Relaxed structures: F-43m YNiBi(100) on P42/mnm SnO2(110)

2 cells of YNiBi(100) on 2 of SnO2(110), with [001] along [001]; the film is strained by +4.6% and −0.3% in the plane and −0.8% along its normal. The learned potential PET-MAD placed the film on the substrate, for up to three pairs of terminations. DFT then relaxed up to 6 Å on each side of the interface, with the rest of the substrate held and the rest of the film rigid, and the same atoms of each slab alone.

The interface (14 Bi, 14 Ni, 48 O, 24 Sn and 14 Y atoms), relaxed in r2SCAN+rVV10:
114
Lattice="6.4097 0 0 0 6.7203 0 0 0 56" pbc="T T F"
O 3.204 0 7.127
O 6.409 0 7.127
O 1.602 2.111 8.3
O 4.807 2.111 8.3
O 1.602 4.6 8.297
O 4.806 4.6 8.297
Sn 1.602 6.716 8.292
Sn 4.807 6.716 8.292
Sn 3.204 3.356 8.562
Sn 6.409 3.356 8.562
O 0.001 6.716 9.739
O 3.206 6.716 9.739
O -0.001 3.359 10.555
O 3.204 3.359 10.555
O 1.603 1.313 11.833
O 4.807 1.313 11.833
O 1.602 5.403 11.834
O 4.807 5.403 11.834
Sn 0 6.718 11.786
Sn 3.205 6.718 11.786
Sn 1.602 3.358 11.875
Sn 4.807 3.358 11.875
O 0 3.36 13.132
O 3.205 3.36 13.132
O 0 0 13.88
O 3.205 0 13.88
Sn 1.602 0 15.186
Sn 4.807 0 15.186
O 1.602 2.054 15.186
O 4.807 2.054 15.186
Sn 0 3.36 15.186
Sn 3.205 3.36 15.186
O 1.602 4.666 15.186
O 4.807 4.666 15.186
O 0 0 16.492
O 3.205 0 16.492
O 0 3.36 17.24
O 3.205 3.36 17.24
Sn 0 0 18.546
Sn 3.205 0 18.546
O 1.602 1.306 18.546
O 4.807 1.306 18.546
Sn 1.602 3.36 18.546
Sn 4.807 3.36 18.546
O 1.602 5.414 18.546
O 4.807 5.414 18.546
O 0 3.36 19.852
O 3.205 3.36 19.852
O 0 0 20.6
O 3.205 0 20.6
O 1.603 2.049 21.931
O 4.807 2.045 21.917
Sn 3.209 3.36 21.889
Sn 6.406 3.357 21.89
O 1.6 4.661 21.907
O 4.81 4.66 21.871
Sn 1.6 6.715 21.918
Sn 4.809 6.71 21.891
O 3.225 6.659 23.216
O 6.387 6.699 23.235
O 3.238 3.409 23.934
O 6.383 3.418 23.94
O 1.649 1.345 25.026
Sn 1.61 3.352 25.203
Sn 3.196 0.002 25.256
Sn 6.406 0.059 25.292
O 4.751 1.331 25.341
Sn 4.81 3.383 25.26
O 1.58 5.381 25.284
O 4.819 5.431 25.44
O 0.035 3.076 26.54
O 3.186 3.528 26.567
Ni 1.589 6.57 27.358
Y 6.354 1.873 28.375
Y 3.23 4.597 28.459
Bi 3.18 1.298 28.795
Bi 6.372 5.128 28.832
Ni 1.57 3.208 30.251
Ni 4.767 6.575 30.354
Bi 6.343 1.541 31.815
Bi 3.19 4.887 31.832
Y 3.135 1.546 31.924
Y 6.403 4.881 31.933
Ni 4.77 3.21 33.475
Ni 1.565 6.57 33.475
Bi 3.168 1.53 35.07
Y 6.372 1.53 35.07
Y 3.168 4.89 35.07
Bi 6.372 4.89 35.07
Ni 1.565 3.21 36.664
Ni 4.77 6.57 36.664
Y 3.168 1.53 38.259
Bi 6.372 1.53 38.259
Bi 3.168 4.89 38.259
Y 6.372 4.89 38.259
Ni 4.77 3.21 39.854
Ni 1.565 6.57 39.854
Bi 3.168 1.53 41.449
Y 6.372 1.53 41.449
Y 3.168 4.89 41.449
Bi 6.372 4.89 41.449
Ni 1.565 3.21 43.044
Ni 4.77 6.57 43.044
Bi 6.377 1.533 44.615
Bi 3.169 4.894 44.616
Y 3.172 1.531 44.657
Y 6.374 4.894 44.655
Ni 4.773 3.219 46.229
Ni 1.567 6.577 46.224
Y 6.39 1.558 47.745
Y 3.157 4.875 47.748
Bi 3.14 1.571 47.91
Bi 6.404 4.87 47.909
Ni 4.768 6.58 48.894

The strained slab of F-43m YNiBi(100) alone (14 Bi, 14 Ni and 14 Y atoms), relaxed in r2SCAN+rVV10:
42
Lattice="6.4097 0 0 0 6.7203 0 0 0 34.56" pbc="T T F"
Ni 1.562 6.429 6.704
Bi 3.206 1.435 7.625
Bi 6.325 4.705 7.625
Y 6.354 1.418 7.796
Y 3.175 4.724 7.796
Ni 1.561 3.069 9.341
Ni 4.767 6.43 9.347
Y 3.155 1.38 10.881
Bi 6.362 1.393 10.925
Bi 3.17 4.745 10.925
Y 6.377 4.758 10.881
Ni 4.767 3.068 12.494
Ni 1.562 6.428 12.494
Bi 3.164 1.388 14.089
Y 6.369 1.388 14.089
Y 3.164 4.748 14.089
Bi 6.369 4.748 14.089
Ni 1.562 3.068 15.684
Ni 4.767 6.428 15.684
Y 3.164 1.388 17.279
Bi 6.369 1.388 17.279
Bi 3.164 4.748 17.279
Y 6.369 4.748 17.279
Ni 4.767 3.068 18.873
Ni 1.562 6.428 18.873
Bi 3.164 1.388 20.468
Y 6.369 1.388 20.468
Y 3.164 4.748 20.468
Bi 6.369 4.748 20.468
Ni 1.562 3.068 22.063
Ni 4.767 6.428 22.063
Bi 6.373 1.391 23.635
Bi 3.166 4.752 23.635
Y 3.168 1.389 23.676
Y 6.37 4.752 23.675
Ni 4.77 3.077 25.248
Ni 1.564 6.436 25.244
Y 6.387 1.416 26.765
Y 3.154 4.733 26.767
Bi 3.137 1.429 26.93
Bi 6.4 4.728 26.929
Ni 4.765 6.438 27.913
